Relaxed structures from a DFT study of one Ar atom in hydrogenated amorphous silicon carbide (SiC:H) with 42% H (modelled as Si40C44H60)

They can include metastable forms, forms that only their symmetry keeps from distorting, and reference structures, such as a clean host or a free molecule. Many lattices were held, and may come from another functional. Learned potentials proposed many of the starting structures, and made any amorphous part.

A cell of the film with one added Ar (1 Ar, 44 C, 60 H and 40 Si atoms), relaxed in r2SCAN+rVV10:
145
Lattice="10.943 0.0954 0.0464 0.0958 11.2304 -0.11 0.0471 -0.1086 11.5707" pbc="T T T"
H 4.729 2.085 0.002
Si 9.619 3.126 0.022
Si 8.381 5.749 0.045
H 0.736 7.323 0.022
C 7.879 3.955 0.057
H 7.139 7.881 0.099
H 3.068 1.065 0.169
C 6.867 6.825 0.221
H 5.606 11.01 0.233
Si 4.016 4.333 0.376
H 10.077 9.686 0.382
C 10.86 10.433 0.552
Si 1.586 9.513 0.701
Si 3.061 6.863 0.844
C 1.385 7.667 0.832
H 2.775 3.823 1.034
H 10.589 5.929 1.086
C 4.48 8.052 1.165
C 7.007 1.782 1.488
C 9.571 5.905 1.49
H 10.606 10.994 1.462
H 6.066 1.227 1.606
Si 6.918 3.696 1.676
C 5.334 4.802 1.67
Si 5.816 6.728 1.735
H 0.343 2.861 1.79
C 10.187 2.969 1.807
H 0.906 7.386 1.772
H 2.986 5.926 2
H 9.414 6.871 1.97
H 2.902 11.174 1.957
Ar 7.772 9.831 2.1
C 2.508 10.175 2.183
H 7.63 1.427 2.323
H 9.843 2.059 2.314
H 4.854 4.504 2.611
Si 3.86 8.977 2.647
Si 9.547 4.495 2.725
H 10.247 8.479 2.762
H 1.842 10.292 3.047
H 7.676 7.54 3.059
C 7.779 4.204 3.306
H 4.671 1.065 3.385
C 6.7 7.156 3.387
H 3.15 7.858 3.369
H 9.355 0.143 3.839
C 10.442 8.165 3.79
H 7.819 3.296 3.935
H 10.479 4.778 3.856
H 10.244 7.098 3.893
H 0.576 8.213 3.925
C 4.989 9.649 3.926
H 4.614 5.551 4.005
H 0.179 10.843 3.986
H 2.159 1.409 4.13
H 5.316 2.727 4.326
H 7.542 0.439 4.418
Si 7.004 5.611 4.37
Si 5.106 0.192 4.504
C 10.13 10.995 4.499
Si 6.213 8.484 4.69
C 5.182 5.34 4.921
Si 9.616 9.281 5.02
H 2.656 3.676 5.087
C 6.791 0.607 5.196
H 9.239 5.785 5.23
H 2.469 9.013 5.306
H 2.911 6.634 5.385
H 6.844 1.665 5.461
Si 4.968 3.596 5.469
C 7.783 9.116 5.511
Si 3.878 9.484 5.466
Si 2.506 1.382 5.582
H 9.83 2.27 5.604
C 8.287 5.94 5.758
C 3.839 0.118 5.91
H 0.996 5.762 5.853
C 3.132 3.162 5.953
Si 10.159 0.898 6.08
H 0.287 4.171 6.091
Si 4.216 6.46 6.088
H 1.325 10.821 6.11
C 5.006 8.137 6.235
C 1.051 0.644 6.518
Si 7.418 10.73 6.517
C 0.814 4.985 6.604
Si 8.414 7.708 6.637
H 0.107 7.999 6.73
C 10.109 8.649 6.729
C 6.262 3.648 6.829
Si 7.935 4.548 7.055
H 6.496 2.647 7.201
Si 2.415 4.314 7.323
H 10.002 3.087 7.383
H 0.141 5.387 7.368
C 8.954 0.276 7.453
H 5.303 1.618 7.505
Si 4.526 0.387 7.596
C 3.809 5.553 7.682
C 5.982 10.385 7.819
C 9.113 3.294 7.987
H 1.375 7.097 8.002
Si 5.739 8.484 7.956
H 2.814 9.42 8.049
Si 9.93 9.979 8.103
Si 5.128 4.298 8.192
Si 1.378 0.637 8.346
C 7.467 7.756 8.265
Si 8.685 1.629 8.842
H 0.537 1.753 8.819
H 9.518 3.903 8.804
Si 7.728 5.96 8.813
C 3.225 0.856 8.933
C 1.686 7.309 9.03
C 0.523 10.419 9.019
C 2.152 3.678 9.084
Si 3.409 6.564 9.233
Si 1.888 9.155 9.216
Si 3.74 2.699 9.344
H 1.226 3.147 9.278
Si 8.193 9.148 9.42
C 6.275 4.932 9.499
C 4.85 7.768 9.498
Si 6.562 10.902 9.506
H 2.11 4.58 9.703
H 10.01 5.353 9.74
H 0.954 6.84 9.691
C 7.036 1.503 9.76
H 9.62 7.055 9.947
C 9.2 6.046 9.973
Si 6.538 3.279 10.397
Si 5.574 6.303 10.51
Si 3.466 0.037 10.635
C 9.549 1.441 10.603
Si 10.942 0.237 10.779
H 8.627 8.655 10.751
C 2.734 9.609 10.783
C 5.29 10.559 10.827
C 4.773 2.867 10.938
H 1.215 0.968 10.992
H 10.649 3.951 10.989
C 3.785 5.788 10.958
Si 4.476 8.87 11.007
Si 7.879 1.031 11.408
H 7.945 10.804 11.483

A cell of the film with one added Ar (1 Ar, 44 C, 60 H and 40 Si atoms), relaxed in r2SCAN+rVV10:
145
Lattice="10.943 0.0954 0.0464 0.0958 11.2304 -0.11 0.0471 -0.1086 11.5707" pbc="T T T"
H 4.722 2.104 0.008
H 0.74 7.306 0.016
Si 9.594 3.094 0.054
C 7.868 3.941 0.07
Si 8.386 5.73 0.058
H 7.171 7.883 0.108
H 7.901 10.863 0.083
H 3.068 1.072 0.161
C 6.884 6.827 0.213
H 5.608 11.007 0.218
Si 4.012 4.358 0.336
H 10.071 9.672 0.402
C 10.861 10.416 0.557
Si 1.59 9.503 0.692
Si 3.094 6.895 0.787
C 1.4 7.654 0.815
H 2.748 3.852 0.939
H 10.585 5.893 1.148
C 4.502 8.082 1.128
C 6.96 1.77 1.492
C 9.557 5.869 1.527
H 10.619 10.986 1.464
H 6.009 1.226 1.577
C 5.312 4.815 1.647
Si 6.873 3.686 1.671
Si 5.814 6.741 1.711
H 0.943 7.363 1.764
H 0.281 2.792 1.851
C 10.127 2.924 1.85
H 3.097 5.971 1.927
H 2.894 11.173 1.947
H 9.388 6.831 2.009
C 2.511 10.169 2.173
H 7.549 1.396 2.344
H 9.756 2.018 2.345
H 4.822 4.526 2.586
Si 3.882 8.986 2.622
H 10.2 8.48 2.733
Si 9.469 4.452 2.755
H 7.658 7.607 3.013
H 1.849 10.277 3.041
C 7.703 4.19 3.303
H 3.193 7.85 3.341
H 4.663 1.083 3.386
Ar 1.792 4.618 3.363
C 6.699 7.181 3.36
H 9.343 0.143 3.827
C 10.431 8.176 3.758
H 7.731 3.29 3.944
H 10.249 7.107 3.876
H 0.567 8.241 3.86
C 5.006 9.667 3.901
H 10.282 4.717 3.963
H 4.601 5.541 3.995
H 0.174 10.861 3.967
H 2.183 1.449 4.149
H 5.297 2.728 4.337
H 7.539 0.426 4.397
Si 6.988 5.627 4.353
Si 5.111 0.205 4.495
C 10.128 11.005 4.485
Si 6.221 8.5 4.668
C 5.171 5.346 4.913
Si 9.621 9.288 5.003
C 6.799 0.614 5.181
H 2.683 3.648 5.178
H 9.226 5.795 5.206
H 2.486 9.015 5.271
H 6.867 1.673 5.437
H 2.903 6.654 5.398
Si 3.892 9.487 5.445
Si 4.978 3.599 5.485
C 7.79 9.124 5.495
Si 2.522 1.382 5.603
H 9.84 2.281 5.606
C 8.278 5.945 5.743
C 3.85 0.112 5.906
H 0.99 5.797 5.931
C 3.166 3.138 6.027
Si 10.163 0.904 6.073
H 0.307 4.183 6.091
Si 4.217 6.469 6.08
H 1.328 10.817 6.108
C 5.018 8.143 6.216
C 1.054 0.641 6.515
Si 7.427 10.739 6.504
C 0.824 4.98 6.641
Si 8.421 7.712 6.62
H 0.116 8.003 6.711
C 10.117 8.653 6.71
C 6.281 3.654 6.827
Si 7.951 4.55 7.051
H 6.513 2.651 7.197
C 8.96 0.279 7.447
H 10.012 3.075 7.409
Si 2.432 4.312 7.356
H 0.146 5.335 7.425
H 5.312 1.619 7.502
Si 4.534 0.388 7.591
C 3.827 5.559 7.675
C 5.996 10.388 7.806
Si 5.756 8.49 7.936
C 9.117 3.286 8.004
H 1.392 7.109 7.98
H 2.819 9.436 8.036
Si 9.937 9.979 8.089
Si 5.145 4.303 8.19
Si 1.378 0.642 8.344
C 7.485 7.757 8.254
H 0.542 1.762 8.816
H 9.517 3.897 8.822
Si 7.756 5.961 8.812
C 3.229 0.862 8.925
Si 8.689 1.616 8.857
C 1.703 7.319 9.008
C 0.524 10.421 9.014
C 2.166 3.688 9.115
Si 3.431 6.583 9.208
Si 1.894 9.163 9.204
Si 3.752 2.701 9.342
H 1.24 3.155 9.306
Si 8.207 9.149 9.411
C 6.3 4.93 9.493
C 4.871 7.784 9.475
Si 6.564 10.903 9.495
H 2.132 4.583 9.744
H 0.977 6.84 9.669
C 7.043 1.482 9.778
H 10.031 5.344 9.755
C 9.219 6.034 9.991
H 9.638 7.044 9.98
Si 6.548 3.272 10.399
Si 5.599 6.316 10.486
Si 3.467 0.045 10.626
C 9.533 1.408 10.628
H 8.648 8.649 10.735
Si 10.939 0.22 10.785
C 2.738 9.613 10.772
C 5.29 10.571 10.809
C 4.781 2.874 10.93
C 3.81 5.809 10.915
H 1.208 0.957 10.999
H 10.642 3.912 11.036
Si 4.49 8.885 10.982
Si 7.865 0.977 11.446

A cell of the film with one added Ar (1 Ar, 44 C, 60 H and 40 Si atoms), relaxed in r2SCAN+rVV10:
145
Lattice="10.943 0.0954 0.0464 0.0958 11.2304 -0.11 0.0471 -0.1086 11.5707" pbc="T T T"
C 7.851 3.949 0.048
Si 8.366 5.748 0.039
H 7.167 7.9 0.046
H 3.05 1.091 0.139
H 0.776 7.435 0.071
H 7.82 10.833 0.118
C 6.872 6.85 0.178
H 5.59 11.014 0.217
Ar 1.032 4.871 0.313
Si 4.098 4.347 0.406
H 10.099 9.684 0.468
C 10.876 10.449 0.584
Si 1.622 9.579 0.721
Si 3.103 6.907 0.857
C 1.442 7.748 0.878
H 3.012 3.75 1.221
C 4.516 8.094 1.152
H 10.358 6.468 1.355
C 6.961 1.781 1.502
H 10.632 11.052 1.469
H 5.987 1.278 1.59
C 9.409 5.993 1.581
H 0.292 2.731 1.738
C 10.148 2.954 1.726
Si 6.937 3.7 1.685
C 5.407 4.851 1.673
Si 5.852 6.773 1.711
H 0.972 7.457 1.82
H 2.898 0.021 2.037
H 3.039 5.975 2.019
H 9.711 2.079 2.227
H 8.862 6.721 2.18
C 2.575 10.266 2.165
H 7.538 1.374 2.348
H 4.899 4.565 2.601
Si 3.893 9.03 2.625
Si 9.573 4.49 2.684
H 10.129 8.464 2.717
H 7.645 7.719 3.042
H 1.926 10.409 3.038
C 7.819 4.208 3.305
H 3.15 7.927 3.338
H 4.661 1.103 3.393
C 6.718 7.216 3.368
C 10.396 8.183 3.739
H 9.349 0.146 3.817
H 10.556 4.741 3.78
H 0.532 8.27 3.811
H 10.237 7.112 3.87
C 5.013 9.687 3.914
H 7.844 3.312 3.95
H 4.652 5.598 3.982
H 0.175 10.855 3.973
H 2.141 1.415 4.119
H 5.361 2.766 4.284
Si 7.052 5.648 4.341
H 7.533 0.428 4.403
Si 5.109 0.226 4.502
C 10.125 11.008 4.484
Si 6.214 8.514 4.684
C 5.221 5.378 4.895
H 2.681 3.69 5.024
Si 9.611 9.292 4.999
C 6.796 0.624 5.189
H 9.277 5.793 5.238
H 2.477 9.036 5.271
H 6.879 1.681 5.447
Si 4.997 3.627 5.428
H 2.931 6.638 5.35
Si 3.883 9.508 5.447
C 7.784 9.128 5.504
Si 2.505 1.405 5.566
H 9.805 2.286 5.597
C 8.315 5.948 5.749
H 0.984 5.761 5.798
C 3.834 0.139 5.9
C 3.155 3.187 5.896
Si 10.147 0.914 6.068
H 0.293 4.165 6.065
Si 4.232 6.479 6.065
H 1.323 10.857 6.106
C 5.005 8.16 6.218
C 1.042 0.679 6.514
Si 7.417 10.738 6.505
C 0.822 4.989 6.56
Si 8.425 7.717 6.627
H 0.117 8.007 6.705
C 10.117 8.657 6.706
C 6.269 3.665 6.806
Si 7.945 4.55 7.049
H 6.494 2.659 7.171
Si 2.433 4.33 7.264
H 0.157 5.392 7.332
C 8.946 0.274 7.438
H 9.996 3.069 7.422
H 5.312 1.624 7.498
Si 4.521 0.4 7.585
C 3.817 5.571 7.658
C 5.976 10.389 7.803
Si 5.737 8.489 7.941
C 9.093 3.274 8.007
H 1.338 7.073 8.04
H 2.805 9.411 8.039
Si 9.931 9.981 8.083
Si 5.135 4.312 8.168
Si 1.366 0.655 8.346
C 7.471 7.761 8.254
Si 8.656 1.591 8.847
H 0.521 1.758 8.844
H 9.482 3.883 8.83
Si 7.739 5.965 8.808
C 3.22 0.874 8.918
C 2.162 3.692 9.017
C 0.519 10.419 9.008
C 1.68 7.305 9.053
H 1.221 3.194 9.228
Si 3.41 6.566 9.229
Si 1.883 9.156 9.212
Si 3.741 2.719 9.321
Si 8.199 9.159 9.406
C 6.279 4.935 9.482
C 4.845 7.776 9.483
Si 6.54 10.905 9.489
H 2.146 4.616 9.601
H 10.026 5.361 9.729
H 0.966 6.852 9.745
C 7.007 1.481 9.772
C 9.214 6.044 9.98
H 9.621 7.059 9.965
Si 6.529 3.275 10.386
Si 5.578 6.314 10.492
Si 3.458 0.056 10.614
C 9.467 1.324 10.609
H 10.443 3.749 10.665
H 8.655 8.67 10.73
Si 10.918 0.21 10.778
C 2.731 9.629 10.77
C 5.274 10.572 10.81
C 4.771 2.883 10.92
H 1.167 0.984 10.985
C 3.804 5.796 10.974
Si 4.476 8.886 10.99
Si 7.819 0.937 11.447
H 4.767 1.984 11.542
Si 9.575 2.944 11.52

A cell of the film (44 C, 60 H and 40 Si atoms), relaxed in r2SCAN+rVV10:
144
Lattice="10.943 0.0954 0.0464 0.0958 11.2304 -0.11 0.0471 -0.1086 11.5707" pbc="T T T"
Si 9.608 3.099 0.03
Si 8.384 5.737 0.041
H 0.741 7.316 0.014
C 7.878 3.944 0.063
H 7.151 7.88 0.103
H 7.898 10.863 0.098
H 3.063 1.059 0.173
C 6.874 6.822 0.217
H 5.599 10.994 0.239
Si 4.02 4.333 0.378
H 10.064 9.671 0.413
C 10.855 10.414 0.565
Si 1.583 9.5 0.704
Si 3.064 6.858 0.841
C 1.386 7.655 0.83
H 2.779 3.825 1.038
H 10.602 5.902 1.054
C 4.48 8.049 1.159
C 6.993 1.779 1.516
C 9.589 5.891 1.472
H 10.614 10.989 1.469
H 6.037 1.245 1.61
Si 6.922 3.696 1.685
C 5.34 4.805 1.672
Si 5.82 6.734 1.727
H 0.343 2.839 1.788
C 10.187 2.956 1.812
H 0.9 7.37 1.765
H 9.447 6.863 1.944
H 2.993 5.922 2
H 2.894 11.169 1.954
C 2.507 10.167 2.181
H 9.837 2.054 2.33
H 7.589 1.399 2.361
H 4.855 4.511 2.611
Si 3.869 8.98 2.642
Si 9.563 4.494 2.718
H 10.156 8.516 2.736
H 7.664 7.641 3.008
H 1.843 10.281 3.047
C 7.794 4.222 3.302
H 4.658 1.088 3.398
C 6.717 7.196 3.365
H 3.17 7.859 3.373
H 9.34 0.152 3.838
H 10.497 4.783 3.846
H 0.536 8.237 3.843
C 10.396 8.192 3.753
H 7.828 3.324 3.946
H 10.197 7.126 3.858
C 4.997 9.669 3.913
H 4.636 5.577 3.993
H 0.168 10.865 3.984
H 2.155 1.404 4.132
H 5.338 2.749 4.307
H 7.532 0.415 4.412
Si 7.033 5.642 4.352
Si 5.104 0.208 4.506
C 10.12 11.014 4.5
Si 6.218 8.505 4.679
C 5.207 5.364 4.907
Si 9.61 9.297 5.015
H 2.663 3.682 5.069
C 6.791 0.611 5.195
H 9.261 5.791 5.239
H 2.476 9.023 5.288
H 6.865 1.672 5.444
H 2.921 6.631 5.378
Si 4.985 3.615 5.45
C 7.782 9.127 5.51
Si 3.882 9.494 5.458
Si 2.509 1.39 5.583
H 9.818 2.287 5.622
H 0.99 5.755 5.838
C 8.303 5.945 5.756
C 3.84 0.124 5.914
C 3.146 3.173 5.934
Si 10.152 0.912 6.087
H 0.294 4.161 6.093
Si 4.228 6.468 6.08
H 1.321 10.838 6.112
C 5.01 8.149 6.225
C 1.047 0.661 6.524
Si 7.416 10.737 6.52
C 0.82 4.982 6.595
Si 8.419 7.713 6.633
H 0.111 8.006 6.717
C 10.112 8.655 6.718
C 6.266 3.651 6.819
Si 7.939 4.546 7.053
H 6.498 2.644 7.178
Si 2.428 4.319 7.308
H 10.003 3.082 7.434
H 0.151 5.384 7.363
C 8.951 0.277 7.459
H 5.309 1.615 7.52
Si 4.525 0.387 7.602
C 3.822 5.555 7.672
C 5.983 10.384 7.824
C 9.099 3.284 8.017
H 1.379 7.091 7.996
Si 5.741 8.484 7.951
H 2.815 9.419 8.047
Si 9.93 9.977 8.099
Si 5.135 4.294 8.187
C 7.47 7.755 8.26
Si 1.373 0.638 8.354
H 0.531 1.745 8.844
H 9.483 3.897 8.84
Si 7.731 5.957 8.81
C 3.222 0.855 8.938
Si 8.677 1.609 8.867
C 1.69 7.303 9.023
C 0.522 10.412 9.018
C 2.156 3.68 9.066
Si 3.414 6.561 9.227
Si 1.887 9.149 9.213
Si 3.74 2.699 9.342
H 1.227 3.151 9.252
Si 8.198 9.145 9.421
C 6.282 4.921 9.499
C 4.854 7.764 9.493
Si 6.553 10.893 9.515
H 2.108 4.582 9.686
H 10.015 5.346 9.736
H 0.959 6.832 9.684
C 7.034 1.473 9.798
C 9.203 6.038 9.97
H 9.622 7.047 9.954
Si 6.539 3.265 10.408
Si 5.58 6.298 10.506
Si 3.46 0.032 10.639
C 9.531 1.401 10.629
H 8.643 8.642 10.743
Si 10.936 0.213 10.789
C 2.729 9.602 10.782
C 5.281 10.55 10.832
C 4.77 2.865 10.939
H 1.206 0.949 11.006
H 10.64 3.907 10.973
C 3.79 5.785 10.954
Si 4.472 8.862 11.004
Si 7.871 0.976 11.461
H 4.767 1.972 11.569

A cell of the film with one added Ar (1 Ar, 44 C, 60 H and 40 Si atoms), relaxed in r2SCAN+rVV10:
145
Lattice="11.4474 0.0899 0.2457 0.0923 10.924 -0.1013 0.2457 -0.1011 11.2469" pbc="T T T"
C 1.898 2.492 0.12
Si 3.043 1 0.237
H 6.276 9.373 0.365
C 2.136 10.42 0.445
H 2.821 9.571 0.474
C 3.394 5.162 0.738
H 2.682 5.987 0.659
H 5.373 0.607 0.948
C 10.576 2.06 1.034
H 7.347 2.739 1.019
C 9.473 5.044 0.979
Si 5.158 5.803 1.02
C 8.627 8.077 0.957
Si 10.484 8.669 0.988
H 10.479 5.445 1.164
H 4.824 7.209 1.287
H 11.303 7.5 1.416
Si 9.539 0.553 1.522
C 4.48 0.995 1.455
Si 0.736 2.528 1.654
H 3.179 4.71 1.716
H 5.569 3.627 1.803
H 4.728 1.967 1.882
H 9.033 4.847 1.97
Si 1.21 10.421 2.047
H 7.124 10.003 2.138
C 10.803 10.126 2.156
H 4.274 0.311 2.287
H 0.685 3.884 2.267
C 5.713 4.575 2.343
H 2.099 8.146 2.337
H 7.244 1.077 2.379
H 6.791 4.637 2.536
H 5.473 8.156 2.589
Si 7.741 8.759 2.635
H 6.468 6.735 2.748
C 8.248 1.142 2.812
C 1.307 1.22 2.871
H 8.478 2.208 2.919
C 2.173 9.064 2.938
H 3.228 9.367 2.913
H 2.369 1.405 3.088
C 6.285 7.721 3.175
H 10.777 7.915 3.533
H 8.639 6.195 3.6
H 3.419 5.082 3.687
H 0.794 1.33 3.83
Si 10.485 9.329 3.85
H 4.461 1.99 3.93
Si 4.768 4.499 3.95
H 7.903 3.53 4.027
H 1.941 8.805 3.968
H 10.619 4.394 4.101
H 0.828 6.874 4.084
C 8.678 9.39 4.18
Si 8.277 0.417 4.56
H 10.557 1.48 4.571
H 5.044 9.906 4.617
C 4.593 2.763 4.693
C 8.753 6.274 4.69
Si 5.566 7.366 4.876
H 4.149 7.833 4.95
C 0.427 6.535 5.038
C 7.721 3.509 5.106
Si 10.454 5.451 5.152
C 5.608 5.557 5.226
H 0.936 9.973 5.174
C 9.83 1.358 5.378
H 2.001 2.125 5.395
Si 8.428 7.97 5.448
H 1.203 5.963 5.55
C 11.361 9.68 5.535
Si 6.181 2.506 5.635
Si 7.422 5.273 5.557
H 2.7 5.134 5.682
C 6.745 0.715 5.755
Si 5.847 9.995 5.875
Si 3.211 2.712 6.025
Si 9.22 3.011 6.106
C 6.662 8.223 6.118
H 8.192 9.955 6.273
C 3.075 4.505 6.491
Si 11.351 8.016 6.451
Si 10.304 0.023 6.627
C 10.267 4.558 6.801
Si 4.837 4.967 6.847
C 9.572 7.74 6.961
C 8.737 10.393 7.094
H 0.85 2.75 7.293
C 5.768 3.364 7.303
H 4.304 8.887 7.339
H 2.464 4.663 7.38
C 7.625 5.665 7.433
C 4.818 9.851 7.417
Si 7.547 0.913 7.46
H 1.663 6.89 7.53
H 4.053 10.606 7.55
C 3.418 1.878 7.746
C 8.482 2.521 7.669
H 2.895 0.925 7.836
Si 9.367 6.041 7.767
Si 6.587 7.252 7.811
C 0.938 7.684 7.751
H 4.04 6.996 7.901
H 1.533 8.584 7.962
Si 7.313 3.945 8.127
Si 11.458 3.912 8.122
C 4.935 6.389 8.064
H 0.402 0.624 8.246
Si 8.879 8.969 8.2
H 2.774 2.563 8.327
H 0.858 4.951 8.313
C 10.812 0.395 8.384
Si 5.099 2.185 8.607
Si 9.687 1.836 8.883
Si 5.905 9.962 8.947
C 6.465 0.805 8.989
H 2.075 10.13 8.978
H 4.857 5.985 9.079
C 7.266 8.591 9.105
H 2.718 4.396 9.515
C 9.879 6.321 9.62
Si 11.534 7.38 9.642
Si 10.194 10.078 9.648
C 10.833 3.039 9.739
H 10.376 5.367 9.867
H 3.843 0.72 10.121
H 5.047 9.759 10.13
Si 7.959 1.163 10.239
H 0.982 6.394 10.178
H 6.556 6.381 10.229
Ar 3.336 7.683 10.241
Si 1.283 10.27 10.231
C 5.029 3.102 10.257
Si 6.776 3.953 10.35
Si 0.537 1.728 10.502
C 11.414 9.023 10.549
Si 3.312 3.765 10.724
H 5.223 2.303 10.984
C 6.878 5.709 11.038
Si 7.857 9.07 10.997
C 8.933 10.67 11.019
C 7.947 2.764 11.233
Si 8.745 6.273 11.311
Si 9.799 3.279 11.378

A cell of the film with one added Ar (1 Ar, 44 C, 60 H and 40 Si atoms), relaxed in r2SCAN+rVV10:
145
Lattice="11.4474 0.0899 0.2457 0.0923 10.924 -0.1013 0.2457 -0.1011 11.2469" pbc="T T T"
C 1.948 2.408 0.112
H 2.899 6.184 0.079
Si 3.085 0.905 0.245
H 6.274 9.347 0.38
H 2.814 9.415 0.377
C 2.17 10.306 0.403
C 3.39 5.327 0.559
H 5.394 0.533 1.031
C 10.578 1.971 0.961
H 7.388 2.72 1.045
C 9.508 5.002 0.986
Si 5.167 5.82 1.007
C 8.626 8.048 0.974
Si 10.482 8.633 0.984
H 10.514 5.404 1.168
H 4.872 7.239 1.27
H 11.302 7.461 1.404
Si 9.541 0.504 1.506
C 4.482 0.914 1.51
Si 0.715 2.444 1.569
H 2.933 5.263 1.56
H 5.443 3.624 1.849
H 4.709 1.892 1.937
H 0.529 3.853 1.965
H 9.075 4.803 1.979
Si 1.224 10.345 2.004
H 7.109 9.98 2.145
C 10.806 10.083 2.147
H 4.26 0.235 2.341
H 7.264 1.083 2.373
C 5.64 4.579 2.362
H 2.095 8.077 2.371
H 6.727 4.593 2.517
H 5.446 8.139 2.636
Si 7.723 8.74 2.655
C 8.268 1.131 2.81
C 1.292 1.157 2.812
H 6.437 6.716 2.799
H 8.516 2.195 2.913
C 2.173 9.013 2.941
H 3.231 9.306 2.91
H 2.34 1.366 3.066
C 6.263 7.708 3.217
H 10.732 7.894 3.542
H 8.554 6.201 3.635
H 3.446 5.206 3.742
H 0.746 1.212 3.758
Si 10.466 9.315 3.849
H 4.434 2.014 3.989
Si 4.745 4.535 4.01
H 1.932 8.794 3.978
H 7.864 3.539 4.057
H 10.408 4.466 4.056
H 0.794 6.869 4.093
Ar 1.394 3.816 4.205
C 8.659 9.393 4.194
Si 8.266 0.421 4.567
H 10.544 1.493 4.582
H 5.033 9.909 4.639
C 8.681 6.302 4.722
C 4.569 2.789 4.751
Si 5.545 7.372 4.928
C 0.366 6.544 5.04
H 4.13 7.843 4.99
C 7.695 3.52 5.139
Si 10.364 5.485 5.149
H 0.921 9.968 5.171
C 5.577 5.568 5.312
C 9.816 1.367 5.389
Si 8.393 7.987 5.477
C 11.342 9.682 5.527
H 2.129 1.849 5.598
Si 7.389 5.281 5.613
H 1.126 5.971 5.573
Si 6.167 2.52 5.679
C 6.731 0.724 5.777
H 2.656 5.114 5.886
Si 5.83 10.005 5.9
Si 9.199 3.014 6.124
Si 3.254 2.645 6.154
C 6.64 8.236 6.162
H 8.175 9.961 6.282
Si 11.324 8.027 6.453
Si 10.383 10.945 6.527
C 3.075 4.444 6.636
C 10.241 4.561 6.795
Si 4.824 4.966 6.952
C 9.554 7.74 6.978
C 8.727 10.39 7.103
H 0.843 2.756 7.249
C 5.771 3.358 7.372
H 4.297 8.886 7.351
C 4.807 9.85 7.439
Si 7.539 0.905 7.484
C 7.612 5.668 7.485
H 1.644 6.87 7.487
H 2.515 4.571 7.561
H 4.038 10.597 7.585
C 8.48 2.511 7.694
C 0.94 7.675 7.728
Si 9.363 6.042 7.791
C 3.467 1.842 7.871
Si 6.569 7.257 7.862
H 1.559 8.559 7.933
H 2.937 0.896 7.97
H 4.007 7.026 8.034
Si 11.454 3.912 8.098
H 0.407 0.594 8.23
Si 7.322 3.939 8.174
C 4.906 6.412 8.174
Si 8.867 8.966 8.211
H 0.844 4.954 8.292
C 10.813 0.372 8.384
H 2.824 2.543 8.432
Si 5.136 2.164 8.692
Si 9.697 1.817 8.892
H 2.097 10.05 8.945
C 6.475 0.773 9.033
Si 5.892 9.932 8.974
C 7.268 8.58 9.129
H 4.85 6.036 9.204
H 2.736 4.258 9.502
C 9.919 6.301 9.638
Si 11.574 7.368 9.634
C 10.862 3.022 9.72
Si 10.192 10.055 9.652
H 10.409 5.34 9.872
H 1.098 6.434 10.149
H 5.008 9.644 10.129
H 3.935 0.649 10.153
H 6.607 6.348 10.246
Si 1.308 10.216 10.196
Si 7.977 1.134 10.261
C 5.068 3.076 10.338
Si 0.572 1.675 10.449
Si 6.803 3.931 10.397
C 11.415 8.999 10.542
Si 3.336 3.725 10.752
Si 7.852 9.039 11.01
C 8.929 10.63 11.03
H 5.262 2.283 11.072
C 6.916 5.686 11.069
C 7.975 2.737 11.254
Si 8.776 6.242 11.335
Si 9.826 3.24 11.367
